Relaxed surfaces of AgAlS2 (I-42d)

Miller indices refer to the conventional cell with roughly a = 5.7 Å, c = 10.3 Å. A slab's termination, or an adsorbate's site, needn't be the most stable one. Unless it was free, the lattice is the bulk crystal's, which may come from another functional.

A (110) slab with H added as an adsorbate (Ag6Al6HS12, net moment 1 μB), relaxed in r2SCAN with the first 12 atoms held:
25
Lattice="6.5706 0 0 -1.5732 6.3794 0 0 0 24.8959" pbc="T T F"
S -0.579 5.386 5.602
S 3.616 2.581 6.304
Ag 2.953 0.122 6.592
Al 5.579 3.563 6.655
Ag -1.387 6.151 7.852
S 0.37 2.415 7.994
Al 2.513 3.16 8.169
S 2.733 5.401 8.433
S 3.432 2.22 10.021
Ag -0.76 3.183 10.19
Al 1.755 6.352 10.238
S -0.424 5.728 10.285
S 2.891 5.69 12.061
Al -1.525 6.37 12.159
Ag 2.626 3.124 12.301
S 0.186 2.24 12.378
S -0.686 5.417 14.037
Al -0.754 3.137 14.243
Ag 1.839 6.01 14.445
S 3.714 2.294 14.495
Al 2.345 3.713 15.659
Ag 5.991 0.115 15.891
S 0.387 2.618 16.102
H 4.587 3.865 17.304
S 3.489 4.644 17.435

A (110) slab with H added as an adsorbate (Ag6Al6HS12, net moment 1 μB), relaxed in r2SCAN with the first 12 atoms held:
25
Lattice="6.5706 0 0 -1.5732 6.3794 0 0 0 24.8959" pbc="T T F"
S -0.579 5.386 5.602
S 3.616 2.581 6.304
Ag 2.953 0.122 6.592
Al 5.579 3.563 6.655
Ag -1.387 6.151 7.852
S 0.37 2.415 7.994
Al 2.513 3.16 8.169
S 2.733 5.401 8.433
S 3.432 2.22 10.021
Ag -0.76 3.183 10.19
Al 1.755 6.352 10.238
S -0.424 5.728 10.285
S 2.884 5.699 12.072
Al -1.524 6.375 12.165
Ag 2.608 3.154 12.257
S 0.193 2.239 12.364
S -0.612 5.41 14.019
Al -0.723 3.116 14.253
S 3.724 2.355 14.364
Ag 1.855 6.102 14.397
Ag 6.238 0.201 15.856
S 0.375 2.537 16.107
Al 2.632 2.939 16.299
S 2.838 5.183 16.457
H 3.173 2.095 17.512

A (110) slab with H added as an adsorbate (Ag6Al6HS12), relaxed in r2SCAN with the first 12 atoms held:
25
Lattice="6.5706 0 0 -1.5732 6.3794 0 0 0 24.8959" pbc="T T F"
S -0.579 5.386 5.602
S 3.616 2.581 6.304
Ag 2.953 0.122 6.592
Al 5.579 3.563 6.655
Ag -1.387 6.151 7.852
S 0.37 2.415 7.994
Al 2.513 3.16 8.169
S 2.733 5.401 8.433
S 3.432 2.22 10.021
Ag -0.76 3.183 10.19
Al 1.755 6.352 10.238
S -0.424 5.728 10.285
S 2.885 5.705 12.056
Al -1.522 6.328 12.166
Ag 2.58 3.12 12.319
S 0.173 2.196 12.382
S -0.684 5.341 14.016
H 1.896 4.312 14.202
Al -0.726 3.072 14.279
S 3.737 2.198 14.495
Ag 1.969 6.081 14.581
Al 2.304 3.518 15.672
Ag 6.232 0.109 15.927
S 0.36 2.519 16.16
S 2.786 5.266 16.902

A (110) slab with H added as an adsorbate (Ag6Al6HS12, net moment 1 μB), relaxed in r2SCAN with the first 12 atoms held:
25
Lattice="6.5706 0 0 -1.5732 6.3794 0 0 0 24.8959" pbc="T T F"
S -0.579 5.386 5.602
S 3.616 2.581 6.304
Ag 2.953 0.122 6.592
Al 5.579 3.563 6.655
Ag -1.387 6.151 7.852
S 0.37 2.415 7.994
Al 2.513 3.16 8.169
S 2.733 5.401 8.433
S 3.432 2.22 10.021
Ag -0.76 3.183 10.19
Al 1.755 6.352 10.238
S -0.424 5.728 10.285
Al 4.99 6.375 12.114
Ag 2.576 3.279 12.179
S 2.814 5.805 12.161
S 0.21 2.228 12.376
S -0.547 5.382 13.864
Al -0.719 3.163 14.206
S 3.702 2.419 14.384
Ag 1.507 6.351 15.107
Al 2.432 3.636 15.735
Ag 0.274 0.108 16.125
S 0.406 2.78 16.121
H 1.972 0.232 16.554
S 3.109 5.408 16.756
